Relaxed structures: P63cm YInO3(10-10) on F-43m ScNiSb(110)

1 cell of YInO3(10-10) on 3 of ScNiSb(110), with [1-210] along [001]; the film is strained by +4.9% and −3.3% in the plane and −0.2% along its normal. The learned potential PET-MAD placed the film on the substrate, for up to three pairs of terminations. DFT then relaxed up to 6 Å on each side of the interface, with the rest of the substrate held and the rest of the film rigid, and the same atoms of each slab alone.

The interface (24 In, 33 Ni, 72 O, 33 Sb, 33 Sc and 24 Y atoms), relaxed in r2SCAN+rVV10:
219
Lattice="0 6.0657 0 -12.8674 0 0 0 0 57.6" pbc="T T F"
Sb -8.578 3.015 6.898
Sb -4.289 3.015 6.898
Sb 0 3.015 6.898
Sc -8.578 6.031 7.101
Sc -4.288 6.031 7.101
Sc 0.001 6.031 7.101
Ni -10.723 4.454 7.2
Ni -6.434 4.454 7.2
Ni -2.145 4.454 7.2
Sb -10.723 0.01 9.18
Sb -6.434 0.01 9.18
Sb -2.145 0.01 9.18
Ni -8.578 1.508 9.195
Ni -4.289 1.508 9.195
Ni 0 1.508 9.195
Sc -10.721 3.027 9.15
Sc -6.431 3.027 9.15
Sc -2.142 3.027 9.15
Sc -12.866 0.001 11.315
Sc -8.576 0.001 11.315
Sc -4.287 0.001 11.315
Sb -8.579 3.034 11.313
Sb -4.29 3.034 11.313
Sb -0.001 3.034 11.313
Ni -10.724 4.547 11.316
Ni -6.434 4.547 11.316
Ni -2.145 4.547 11.316
Sb -10.723 0 13.441
Sb -6.434 0 13.441
Sb -2.145 0 13.441
Ni -8.578 1.516 13.441
Ni -4.289 1.516 13.441
Ni 0 1.516 13.441
Sc -10.723 3.033 13.441
Sc -6.434 3.033 13.441
Sc -2.145 3.033 13.441
Sc -8.578 0 15.586
Sc -4.289 0 15.586
Sc 0 0 15.586
Sb -8.578 3.033 15.586
Sb -4.289 3.033 15.586
Sb 0 3.033 15.586
Ni -10.723 4.549 15.586
Ni -6.434 4.549 15.586
Ni -2.145 4.549 15.586
Sb -10.723 0 17.73
Sb -6.434 0 17.73
Sb -2.145 0 17.73
Ni -8.578 1.516 17.73
Ni -4.289 1.516 17.73
Ni 0 1.516 17.73
Sc -10.723 3.033 17.73
Sc -6.434 3.033 17.73
Sc -2.145 3.033 17.73
Sc -8.578 0 19.875
Sc -4.289 0 19.875
Sc 0 0 19.875
Sb -8.578 3.033 19.875
Sb -4.289 3.033 19.875
Sb 0 3.033 19.875
Ni -10.723 4.549 19.875
Ni -6.434 4.549 19.875
Ni -2.145 4.549 19.875
Sb -10.723 0 22.02
Sb -6.434 0 22.02
Sb -2.145 0 22.02
Ni -8.578 1.516 22.02
Ni -4.289 1.516 22.02
Ni 0 1.516 22.02
Sc -10.723 3.033 22.02
Sc -6.434 3.033 22.02
Sc -2.145 3.033 22.02
Sb -4.292 3.014 24.132
Ni -6.435 4.534 24.145
Ni -2.135 4.543 24.139
Sb -12.847 3.018 24.152
Sb -8.574 3.001 24.155
Ni -10.708 4.536 24.183
Sc -12.846 6.041 24.183
Sc -8.572 6.033 24.187
Sc -4.296 6.037 24.166
Ni -12.843 1.456 26.241
Ni -4.288 1.466 26.239
Sc -2.155 2.997 26.238
Ni -8.563 1.452 26.28
Sc -10.679 2.998 26.327
Sc -6.415 2.999 26.268
Sb -6.429 6.043 26.334
Sb -2.15 6.064 26.305
Sb -10.681 6.019 26.407
Ni -2.136 4.415 28.228
Sb -8.458 3.025 28.32
Sb -4.311 3.016 28.312
Sb -0.007 3.072 28.307
Ni -6.418 4.567 28.449
Sc -12.864 0.081 28.528
Ni -10.693 4.42 28.55
Sc -4.21 5.96 28.619
Sc -8.631 5.995 28.765
O -0.15 0.351 30.432
O -3.821 6.013 30.51
In -6.412 5.95 30.642
O -8.805 0.247 30.714
O -10.87 4.137 30.726
In -0.141 4.289 30.909
Y -9.774 2.263 31
O -5.819 1.771 31.217
Y -3.492 2.065 31.186
O -1.985 3.685 31.539
In -0.107 1.04 32.509
O -8.627 3.258 32.504
O -2.202 0.952 32.639
In -6.444 3.081 32.62
O -6.096 5.14 32.573
Y -9.991 5.19 32.638
O -10.826 1.309 32.655
Y -3.37 5.089 32.711
O -12.423 5.11 32.795
O -4.272 3.066 32.982
In -6.446 0.079 34.386
O -0.397 2.02 34.405
O -8.644 6.009 34.355
O -4.285 0.224 34.459
Y -9.382 2.149 34.508
O -6.911 2.137 34.46
Y -2.924 2.111 34.538
O -10.673 3.983 34.482
In -0.02 4.073 34.493
O -2.146 4.308 34.552
O -10.716 1.208 36.12
O -4.283 3.045 36.118
In -0.024 1.1 36.265
In -6.457 3.12 36.258
O -12.547 5.116 36.262
Y -9.862 5.149 36.262
O -6.117 5.18 36.264
Y -3.43 5.161 36.262
O -2.165 1.018 36.412
O -8.598 3.184 36.409
O -8.598 0.151 37.923
O -2.166 4.05 37.923
In -6.457 0.087 38.074
O -12.547 2.084 38.071
Y -9.863 2.116 38.071
O -6.114 2.147 38.068
Y -3.431 2.128 38.07
In -0.024 4.134 38.069
O -4.284 0.011 38.213
O -10.716 4.242 38.213
O -10.714 0.967 39.879
In -0.019 1.095 39.879
O -2.161 1.263 39.88
O -8.6 2.936 39.877
In -6.455 3.114 39.878
O -4.28 3.284 39.878
Y -9.394 5.148 39.878
Y -2.959 5.143 39.878
O -0.425 5.102 39.88
O -6.86 5.164 39.878
O -4.283 0.012 41.542
O -10.716 4.241 41.545
In -6.457 0.087 41.682
O -12.547 2.083 41.687
Y -9.862 2.116 41.687
O -6.117 2.147 41.689
Y -3.43 2.128 41.686
In -0.024 4.133 41.69
O -8.598 0.151 41.834
O -2.165 4.051 41.837
O -2.166 1.017 43.347
O -8.598 3.184 43.348
In -0.024 1.101 43.493
In -6.457 3.12 43.499
O -12.547 5.117 43.496
Y -9.863 5.149 43.496
O -6.114 5.18 43.493
Y -3.431 5.161 43.494
O -10.716 1.209 43.638
O -4.284 3.044 43.638
In -6.455 0.081 45.303
O -4.28 0.251 45.303
Y -9.394 2.115 45.303
O -6.86 2.131 45.303
Y -2.959 2.111 45.303
O -0.425 2.069 45.304
O -10.714 4 45.304
In -0.019 4.128 45.303
O -2.161 4.296 45.305
O -8.6 5.969 45.302
O -10.712 1.185 46.947
O -4.28 3.037 46.945
In -0.022 1.067 47.104
In -6.456 3.145 47.099
Y -9.882 5.138 47.067
Y -3.448 5.15 47.063
O -2.165 1.026 47.249
O -8.598 3.196 47.247
O -12.54 5.064 47.154
O -6.103 5.216 47.153
O -8.607 0.192 48.709
O -2.176 4.029 48.707
O -12.438 2.032 48.898
O -6.004 2.187 48.898
In -6.425 0.166 48.978
Y -9.87 2.107 48.959
Y -3.437 2.113 48.954
In -12.86 4.052 48.979
O -10.659 4.223 49.075
O -4.227 6.062 49.071
O -1.999 1.167 50.536
O -8.432 3.054 50.54
Y -2.82 5.105 50.487
Y -9.254 5.181 50.489
In -12.824 0.817 50.609
In -6.389 3.4 50.611
O -10.771 0.753 50.743
O -4.337 3.469 50.745
O -0.519 4.874 50.788
O -6.952 5.41 50.787

The strained slab of P63cm YInO3(10-10) alone (24 In, 72 O and 24 Y atoms), relaxed in r2SCAN+rVV10:
120
Lattice="0 6.0657 0 -12.8674 0 0 0 0 33.6" pbc="T T F"
O -12.308 1.706 6.806
O -5.871 2.202 6.802
O -10.776 3.998 6.835
O -4.341 5.975 6.838
O -8.461 0.231 7.041
In -6.411 0.189 6.964
In -12.845 3.72 6.964
O -2.028 3.68 7.044
Y -9.958 1.932 7.079
Y -3.523 1.975 7.081
O -2.178 0.888 8.501
O -8.613 3.021 8.497
In -0.014 0.88 8.598
In -6.448 3.028 8.592
Y -9.774 4.976 8.639
Y -3.337 4.997 8.641
O -12.586 4.914 8.69
O -6.155 5.059 8.69
O -10.652 0.988 8.892
O -4.217 2.92 8.894
O -0.377 1.873 10.437
O -6.809 2.029 10.428
O -4.208 0.077 10.461
Y -9.317 1.951 10.513
Y -2.883 1.959 10.516
O -10.64 3.834 10.46
In -12.821 3.939 10.492
O -2.099 4.144 10.51
O -8.535 5.829 10.511
In -6.389 6.029 10.493
O -10.652 1.045 12.138
O -4.219 2.882 12.136
In -12.827 0.937 12.284
In -6.392 2.957 12.276
O -12.483 4.953 12.281
Y -9.797 4.987 12.28
O -6.053 5.017 12.282
Y -3.366 4.998 12.28
O -2.101 0.855 12.431
O -8.534 3.021 12.427
O -2.102 3.887 13.941
O -8.534 6.054 13.941
O -12.482 1.921 14.09
Y -9.798 1.954 14.09
O -6.049 1.984 14.086
Y -3.367 1.965 14.088
In -12.827 3.971 14.087
In -6.393 5.99 14.092
O -10.652 4.079 14.232
O -4.219 5.914 14.232
O -10.65 0.804 15.897
In -12.822 0.932 15.897
O -2.096 1.1 15.899
O -8.536 2.774 15.896
In -6.391 2.952 15.896
O -4.216 3.121 15.897
O -0.36 4.94 15.898
Y -9.33 4.986 15.897
O -6.796 5.002 15.896
Y -2.895 4.981 15.897
O -10.652 4.078 17.563
O -4.219 5.915 17.561
O -12.483 1.92 17.706
Y -9.797 1.954 17.705
O -6.053 1.984 17.707
Y -3.366 1.965 17.705
In -12.827 3.97 17.709
In -6.392 5.99 17.701
O -2.101 3.888 17.856
O -8.534 6.054 17.852
O -2.102 0.854 19.366
O -8.534 3.021 19.366
In -12.827 0.938 19.512
In -6.393 2.958 19.517
O -12.482 4.954 19.514
Y -9.798 4.986 19.515
O -6.049 5.017 19.511
Y -3.367 4.998 19.513
O -10.652 1.046 19.657
O -4.219 2.881 19.657
O -4.216 0.088 21.322
Y -2.895 1.948 21.321
O -0.36 1.907 21.323
Y -9.33 1.953 21.322
O -6.796 1.969 21.321
O -10.65 3.837 21.322
In -12.822 3.965 21.322
O -2.096 4.133 21.323
O -8.536 5.806 21.321
In -6.391 5.984 21.321
O -10.648 1.023 22.965
O -4.216 2.874 22.964
In -12.825 0.905 23.122
In -6.391 2.982 23.117
Y -9.818 4.975 23.085
Y -3.384 4.987 23.081
O -12.475 4.901 23.173
O -6.039 5.054 23.171
O -2.1 0.863 23.267
O -8.534 3.033 23.265
O -8.543 0.029 24.727
O -2.111 3.866 24.725
O -12.373 1.869 24.917
O -5.94 2.024 24.917
In -6.361 0.003 24.996
Y -9.806 1.944 24.978
Y -3.373 1.951 24.973
In -12.795 3.889 24.997
O -10.594 4.06 25.094
O -4.162 5.9 25.09
Y -2.756 4.942 26.505
Y -9.189 5.019 26.508
In -12.76 0.655 26.627
O -1.934 1.004 26.555
O -8.368 2.891 26.558
In -6.324 3.238 26.63
O -10.706 0.59 26.762
O -4.273 3.306 26.763
O -0.455 4.711 26.806
O -6.887 5.247 26.806

The interface (24 In, 33 Ni, 72 O, 33 Sb, 33 Sc and 24 Y atoms), relaxed in r2SCAN+rVV10:
219
Lattice="0 6.0657 0 -12.8674 0 0 0 0 57.6" pbc="T T F"
Sb -8.578 3.015 6.928
Sb -4.289 3.015 6.928
Sb 0 3.015 6.928
Sc -8.578 6.031 7.131
Sc -4.288 6.031 7.131
Sc 0.001 6.031 7.131
Ni -10.723 4.454 7.23
Ni -6.434 4.454 7.23
Ni -2.145 4.454 7.23
Sb -10.723 0.01 9.21
Sb -6.434 0.01 9.21
Sb -2.145 0.01 9.21
Ni -8.578 1.508 9.225
Ni -4.289 1.508 9.225
Ni 0 1.508 9.225
Sc -10.721 3.027 9.181
Sc -6.431 3.027 9.181
Sc -2.142 3.027 9.181
Sc -12.866 0.001 11.345
Sc -8.576 0.001 11.345
Sc -4.287 0.001 11.345
Sb -8.579 3.034 11.343
Sb -4.29 3.034 11.343
Sb -0.001 3.034 11.343
Ni -10.724 4.547 11.346
Ni -6.434 4.547 11.346
Ni -2.145 4.547 11.346
Sb -10.723 0 13.471
Sb -6.434 0 13.471
Sb -2.145 0 13.471
Ni -8.578 1.516 13.471
Ni -4.289 1.516 13.471
Ni 0 1.516 13.471
Sc -10.723 3.033 13.471
Sc -6.434 3.033 13.471
Sc -2.145 3.033 13.471
Sc -8.578 0 15.616
Sc -4.289 0 15.616
Sc 0 0 15.616
Sb -8.578 3.033 15.616
Sb -4.289 3.033 15.616
Sb 0 3.033 15.616
Ni -10.723 4.549 15.616
Ni -6.434 4.549 15.616
Ni -2.145 4.549 15.616
Sb -10.723 0 17.761
Sb -6.434 0 17.761
Sb -2.145 0 17.761
Ni -8.578 1.516 17.761
Ni -4.289 1.516 17.761
Ni 0 1.516 17.761
Sc -10.723 3.033 17.761
Sc -6.434 3.033 17.761
Sc -2.145 3.033 17.761
Sc -8.578 0 19.905
Sc -4.289 0 19.905
Sc 0 0 19.905
Sb -8.578 3.033 19.905
Sb -4.289 3.033 19.905
Sb 0 3.033 19.905
Ni -10.723 4.549 19.905
Ni -6.434 4.549 19.905
Ni -2.145 4.549 19.905
Sb -10.723 0 22.05
Sb -6.434 0 22.05
Sb -2.145 0 22.05
Ni -8.578 1.516 22.05
Ni -4.289 1.516 22.05
Ni 0 1.516 22.05
Sc -10.723 3.033 22.05
Sc -6.434 3.033 22.05
Sc -2.145 3.033 22.05
Sb -12.86 3.033 24.164
Sb -8.578 3.02 24.174
Sb -4.288 3.037 24.177
Ni -10.719 4.553 24.176
Ni -6.435 4.552 24.2
Ni -2.14 4.563 24.18
Sc -8.58 6.048 24.208
Sc -12.856 6.062 24.209
Sc -4.293 6.06 24.213
Ni -12.856 1.51 26.295
Ni -8.579 1.481 26.28
Ni -4.29 1.49 26.268
Sc -10.74 3.038 26.299
Sc -6.441 3.016 26.326
Sc -2.102 3.046 26.296
Sb -10.716 0.014 26.363
Sb -2.12 0.04 26.355
Sb -6.453 6.05 26.404
Sb -8.659 3.071 28.286
Sb -4.236 3.124 28.339
Ni -2.113 4.476 28.299
Sb -12.791 3.084 28.399
Ni -6.437 4.412 28.499
Ni -10.713 4.625 28.497
Sc -4.292 0.14 28.551
Sc -8.49 6.019 28.743
Sc -0.045 6.061 28.669
O -4.254 0.449 30.462
O -8.145 0.153 30.62
O -0.371 0.219 30.591
In -10.768 6.006 30.695
O -6.463 3.96 30.901
In -4.443 4.39 30.944
Y -1.397 2.185 31.039
Y -7.927 2.307 31.16
O -10.206 1.8 31.347
O -2.501 3.993 31.436
In -4.457 1.156 32.55
O -2.315 1.039 32.649
O -0.185 3.001 32.645
In -10.893 3.182 32.645
O -11.351 5.232 32.617
O -6.571 1.443 32.729
Y -1.004 5.206 32.68
Y -7.29 5.276 32.701
O -8.702 3.545 32.795
O -4.931 5.226 32.845
O -8.702 0.133 34.302
In -10.887 0.19 34.407
O -4.078 2.13 34.416
O -2.268 4.324 34.39
Y -1.461 2.209 34.516
O -10.567 2.252 34.503
Y -7.889 2.263 34.549
In -4.461 4.177 34.532
O -0.192 0.268 34.581
O -6.607 4.157 34.708
O -6.611 1.171 36.137
O -0.179 3.338 36.137
In -4.47 1.235 36.288
In -10.904 3.254 36.283
O -4.126 5.241 36.282
O -10.559 5.304 36.285
Y -7.876 5.272 36.285
Y -1.444 5.26 36.283
O -2.296 1.311 36.427
O -8.729 3.146 36.428
O -0.174 0.059 38.094
In -10.9 0.228 38.093
O -8.727 0.355 38.093
Y -7.407 2.24 38.092
O -4.873 2.224 38.092
Y -0.972 2.245 38.092
O -11.305 2.286 38.094
O -2.293 4.104 38.093
In -4.468 4.274 38.092
O -6.613 4.452 38.091
O -2.296 1.31 39.756
O -8.729 3.147 39.759
In -4.47 1.235 39.896
In -10.904 3.255 39.904
O -4.13 5.241 39.903
O -10.56 5.305 39.901
Y -7.874 5.271 39.901
Y -1.443 5.26 39.9
O -6.611 1.171 40.048
O -0.178 3.337 40.051
O -0.179 0.305 41.562
O -6.611 4.204 41.562
In -10.904 0.222 41.707
Y -7.876 2.239 41.71
O -4.126 2.208 41.707
Y -1.444 2.227 41.708
O -10.559 2.272 41.71
In -4.47 4.268 41.713
O -8.729 0.113 41.852
O -2.296 4.344 41.852
O -2.293 1.071 43.517
In -4.468 1.241 43.517
O -6.613 1.419 43.516
O -0.174 3.092 43.519
In -10.9 3.26 43.517
O -8.727 3.388 43.518
O -11.305 5.319 43.518
Y -7.407 5.273 43.517
O -4.873 5.256 43.517
Y -0.972 5.277 43.517
O -8.729 0.114 45.183
O -2.296 4.343 45.181
In -10.904 0.222 45.329
Y -7.874 2.239 45.325
O -4.13 2.208 45.327
Y -1.443 2.227 45.325
O -10.56 2.272 45.326
In -4.47 4.268 45.321
O -0.178 0.304 45.476
O -6.611 4.204 45.472
O -6.612 1.166 46.968
O -0.177 3.313 46.967
In -4.47 1.207 47.125
In -10.904 3.272 47.124
Y -7.855 5.28 47.084
Y -1.422 5.259 47.08
O -4.182 5.201 47.172
O -10.617 5.343 47.172
O -2.294 1.298 47.265
O -8.726 3.176 47.265
O -8.698 0.399 48.847
O -2.263 4.078 48.845
O -4.898 2.177 48.927
O -11.331 2.298 48.924
O -0.222 0.059 48.989
In -10.914 0.272 49.011
Y -7.4 2.24 48.975
Y -0.966 2.235 48.972
In -4.479 4.206 49.009
O -6.658 4.415 48.991
O -2.392 1.268 50.549
O -8.827 3.21 50.55
Y -1.571 5.205 50.534
Y -8.007 5.338 50.536
In -4.44 0.961 50.638
In -10.875 3.516 50.636
O -6.491 0.89 50.805
O -0.058 3.585 50.803
O -3.919 5.011 50.821
O -10.353 5.533 50.822

The strained slab of P63cm YInO3(10-10) alone (24 In, 72 O and 24 Y atoms), relaxed in r2SCAN+rVV10:
120
Lattice="0 6.0657 0 -12.8674 0 0 0 0 33.6" pbc="T T F"
O -0.019 0.549 6.821
O -3.871 1.99 6.793
O -10.305 2.482 6.792
O -6.453 3.922 6.82
In -10.832 0.471 6.968
In -4.398 4.001 6.968
O -8.776 0.176 7.074
Y -1.528 2.174 7.075
Y -7.962 2.299 7.074
O -2.342 4.296 7.074
In -4.433 1.17 8.599
O -6.613 1.383 8.624
O -0.18 3.089 8.626
In -10.867 3.303 8.598
Y -7.356 5.269 8.633
Y -0.922 5.269 8.634
O -4.857 5.207 8.676
O -11.291 5.331 8.677
O -2.221 1.041 8.766
O -8.655 3.43 8.764
O -8.679 0.139 10.346
O -2.247 4.331 10.345
O -4.127 2.167 10.432
O -10.566 2.307 10.432
In -10.858 0.235 10.48
Y -7.807 2.242 10.521
Y -1.374 2.227 10.523
In -4.426 4.238 10.479
O -0.134 0.28 10.642
O -6.568 4.194 10.641
O -6.565 1.168 12.132
O -0.133 3.335 12.132
In -4.424 1.232 12.283
In -10.858 3.252 12.277
O -4.08 5.238 12.277
O -10.514 5.302 12.28
Y -7.83 5.269 12.28
Y -1.398 5.257 12.278
O -2.251 1.308 12.422
O -8.683 3.143 12.422
O -0.128 0.057 14.089
In -10.854 0.225 14.087
O -8.681 0.353 14.088
Y -7.361 2.237 14.087
O -4.827 2.221 14.087
Y -0.926 2.242 14.087
O -11.259 2.283 14.088
O -2.247 4.101 14.087
In -4.422 4.271 14.087
O -6.567 4.449 14.086
O -2.25 1.308 15.751
O -8.683 3.145 15.754
In -4.424 1.233 15.891
In -10.858 3.253 15.899
O -4.084 5.238 15.897
O -10.514 5.303 15.896
Y -7.829 5.269 15.895
Y -1.397 5.257 15.895
O -6.565 1.168 16.042
O -0.132 3.334 16.046
O -0.133 0.303 17.556
O -6.565 4.201 17.557
In -10.858 0.219 17.702
Y -7.83 2.236 17.705
O -4.08 2.205 17.701
Y -1.398 2.224 17.703
O -10.514 2.269 17.705
In -4.424 4.265 17.707
O -8.683 0.111 17.847
O -2.251 4.341 17.847
O -2.247 1.069 19.512
In -4.422 1.238 19.512
O -6.567 1.416 19.511
O -0.128 3.09 19.514
In -10.854 3.258 19.512
O -8.681 3.385 19.512
O -11.259 5.316 19.513
Y -7.361 5.27 19.512
O -4.827 5.254 19.511
Y -0.926 5.275 19.512
O -8.683 0.112 21.178
O -2.25 4.34 21.176
In -10.858 0.22 21.324
Y -7.829 2.236 21.32
O -4.084 2.205 21.322
Y -1.397 2.224 21.32
O -10.514 2.27 21.32
In -4.424 4.266 21.316
O -0.132 0.301 21.471
O -6.565 4.201 21.467
O -6.566 1.163 22.963
O -0.131 3.31 22.962
In -4.424 1.205 23.12
In -10.858 3.269 23.118
Y -7.809 5.277 23.078
Y -1.376 5.256 23.075
O -4.136 5.199 23.167
O -10.571 5.34 23.167
O -2.248 1.296 23.259
O -8.68 3.174 23.26
O -8.652 0.396 24.841
O -2.217 4.076 24.84
O -4.852 2.175 24.922
O -11.285 2.296 24.919
O -0.176 0.057 24.983
In -10.868 0.269 25.005
Y -7.354 2.237 24.97
Y -0.92 2.233 24.967
In -4.433 4.203 25.004
O -6.612 4.412 24.986
O -2.346 1.265 26.544
O -8.781 3.208 26.545
Y -1.525 5.202 26.529
Y -7.961 5.335 26.531
In -4.394 0.959 26.633
In -10.829 3.514 26.631
O -6.445 0.887 26.8
O -0.012 3.582 26.798
O -3.873 5.008 26.815
O -10.307 5.53 26.817

The interface (24 In, 33 Ni, 72 O, 33 Sb, 33 Sc and 24 Y atoms), relaxed in r2SCAN+rVV10:
219
Lattice="0 6.0657 0 -12.8674 0 0 0 0 57.6" pbc="T T F"
Sb -8.578 3.015 6.938
Sb -4.289 3.015 6.938
Sb 0 3.015 6.938
Sc -8.578 6.031 7.141
Sc -4.288 6.031 7.141
Sc 0.001 6.031 7.141
Ni -10.723 4.454 7.24
Ni -6.434 4.454 7.24
Ni -2.145 4.454 7.24
Sb -10.723 0.01 9.22
Sb -6.434 0.01 9.22
Sb -2.145 0.01 9.22
Ni -8.578 1.508 9.235
Ni -4.289 1.508 9.235
Ni 0 1.508 9.235
Sc -10.721 3.027 9.191
Sc -6.431 3.027 9.191
Sc -2.142 3.027 9.191
Sc -12.866 0.001 11.355
Sc -8.576 0.001 11.355
Sc -4.287 0.001 11.355
Sb -8.579 3.034 11.353
Sb -4.29 3.034 11.353
Sb -0.001 3.034 11.353
Ni -10.724 4.547 11.355
Ni -6.434 4.547 11.355
Ni -2.145 4.547 11.355
Sb -10.723 0 13.481
Sb -6.434 0 13.481
Sb -2.145 0 13.481
Ni -8.578 1.516 13.481
Ni -4.289 1.516 13.481
Ni 0 1.516 13.481
Sc -10.723 3.033 13.481
Sc -6.434 3.033 13.481
Sc -2.145 3.033 13.481
Sc -8.578 0 15.626
Sc -4.289 0 15.626
Sc 0 0 15.626
Sb -8.578 3.033 15.626
Sb -4.289 3.033 15.626
Sb 0 3.033 15.626
Ni -10.723 4.549 15.626
Ni -6.434 4.549 15.626
Ni -2.145 4.549 15.626
Sb -10.723 0 17.77
Sb -6.434 0 17.77
Sb -2.145 0 17.77
Ni -8.578 1.516 17.77
Ni -4.289 1.516 17.77
Ni 0 1.516 17.77
Sc -10.723 3.033 17.77
Sc -6.434 3.033 17.77
Sc -2.145 3.033 17.77
Sc -8.578 0 19.915
Sc -4.289 0 19.915
Sc 0 0 19.915
Sb -8.578 3.033 19.915
Sb -4.289 3.033 19.915
Sb 0 3.033 19.915
Ni -10.723 4.549 19.915
Ni -6.434 4.549 19.915
Ni -2.145 4.549 19.915
Sb -10.723 0 22.059
Sb -6.434 0 22.059
Sb -2.145 0 22.059
Ni -8.578 1.516 22.059
Ni -4.289 1.516 22.059
Ni 0 1.516 22.059
Sc -10.723 3.033 22.059
Sc -6.434 3.033 22.059
Sc -2.145 3.033 22.059
Sb -8.584 3.041 24.182
Sb -4.289 3.024 24.181
Sb -0.01 3.035 24.174
Ni -10.731 4.565 24.188
Ni -6.436 4.556 24.206
Ni -2.149 4.554 24.184
Sc -8.577 6.064 24.219
Sc -4.29 6.051 24.216
Sc -0.015 6.065 24.217
Ni -8.586 1.496 26.269
Ni -4.293 1.486 26.285
Ni -0.017 1.512 26.309
Sc -10.773 3.048 26.307
Sc -6.43 3.026 26.321
Sc -2.13 3.039 26.312
Sb -10.756 0.042 26.36
Sb -2.153 0.017 26.368
Sb -6.427 6.064 26.408
Sb -8.623 3.145 28.33
Sb -4.229 3.08 28.289
Ni -10.762 4.472 28.301
Sb -0.079 3.078 28.424
Ni -6.441 4.454 28.493
Ni -2.156 4.624 28.494
Sc -8.615 0.172 28.559
Sc -4.381 6.024 28.722
Sc -12.822 6.055 28.701
O -8.78 0.485 30.472
O -4.614 0.135 30.63
O -12.41 0.187 30.601
In -2.16 6.036 30.679
O -6.36 3.985 30.939
In -8.386 4.414 30.917
Y -11.382 2.146 31.051
Y -4.901 2.303 31.18
O -2.646 1.873 31.29
O -10.291 3.947 31.474
O -12.713 3.043 32.505
In -8.479 1.155 32.563
O -6.339 1.382 32.573
O -1.624 5.255 32.593
In -2.027 3.201 32.658
Y -11.845 5.165 32.661
Y -5.58 5.278 32.71
O -10.594 1.076 32.814
O -7.979 5.231 32.839
O -4.211 3.464 32.939
O -4.221 0.298 34.294
In -2.078 0.179 34.4
O -8.198 2.136 34.429
O -10.682 4.146 34.398
Y -11.929 2.203 34.537
O -1.669 2.237 34.499
In -8.538 4.185 34.505
O -12.743 0.074 34.571
Y -5.49 2.253 34.55
O -6.335 4.317 34.708
O -6.333 1.082 36.284
In -8.505 1.209 36.284
O -10.647 1.378 36.285
O -4.218 3.051 36.282
In -2.073 3.229 36.283
O -12.766 3.399 36.284
O -8.911 5.217 36.285
Y -11.445 5.258 36.283
Y -5.013 5.263 36.283
O -2.479 5.279 36.283
O -12.769 0.127 37.948
O -6.335 4.355 37.95
In -2.075 0.202 38.087
Y -11.916 2.243 38.091
O -8.166 2.197 38.092
Y -5.48 2.231 38.092
O -1.735 2.262 38.094
In -8.509 4.247 38.095
O -4.216 0.266 38.239
O -10.651 4.166 38.242
O -10.652 1.132 39.752
O -4.216 3.299 39.753
In -8.51 1.215 39.898
In -2.076 3.235 39.904
O -8.165 5.231 39.901
Y -11.917 5.276 39.899
Y -5.481 5.264 39.901
O -1.732 5.295 39.898
O -6.334 1.324 40.043
O -12.769 3.159 40.043
O -4.218 0.018 41.707
In -2.073 0.196 41.708
O -12.766 0.366 41.708
Y -11.445 2.225 41.708
O -8.911 2.184 41.709
Y -5.013 2.23 41.708
O -2.479 2.246 41.708
O -6.333 4.115 41.709
In -8.505 4.242 41.708
O -10.647 4.41 41.71
O -6.335 1.323 43.374
O -12.769 3.16 43.372
In -8.509 1.215 43.52
In -2.075 3.235 43.512
O -8.166 5.23 43.517
Y -11.916 5.276 43.516
Y -5.48 5.264 43.516
O -1.735 5.295 43.518
O -10.651 1.133 43.667
O -4.216 3.299 43.663
O -4.216 0.266 45.178
O -10.652 4.165 45.177
In -2.076 0.202 45.328
Y -11.917 2.243 45.324
O -8.165 2.198 45.326
Y -5.481 2.231 45.326
O -1.732 2.262 45.323
In -8.51 4.248 45.323
O -12.769 0.126 45.468
O -6.334 4.357 45.468
O -6.324 1.077 47.145
In -8.506 1.184 47.113
O -10.647 1.39 47.105
O -4.215 3.074 47.101
In -2.072 3.273 47.111
O -12.759 3.389 47.144
Y -11.431 5.269 47.089
Y -4.997 5.262 47.092
O -8.921 5.184 47.171
O -2.484 5.34 47.178
O -12.763 0.155 48.718
O -6.331 4.308 48.718
O -8.243 2.16 48.911
O -1.814 2.301 48.911
In -2.131 0.275 49.015
Y -11.906 2.243 48.964
Y -5.475 2.218 48.966
In -8.565 4.187 49.012
O -4.294 0.273 49.117
O -10.727 4.192 49.113
Y -5.642 5.239 50.532
Y -12.073 5.288 50.53
O -10.576 0.921 50.582
In -8.53 0.953 50.638
O -4.143 3.544 50.586
In -2.096 3.509 50.639
O -6.472 1.238 50.787
O -0.035 3.223 50.785
O -7.994 4.999 50.811
O -1.555 5.527 50.809
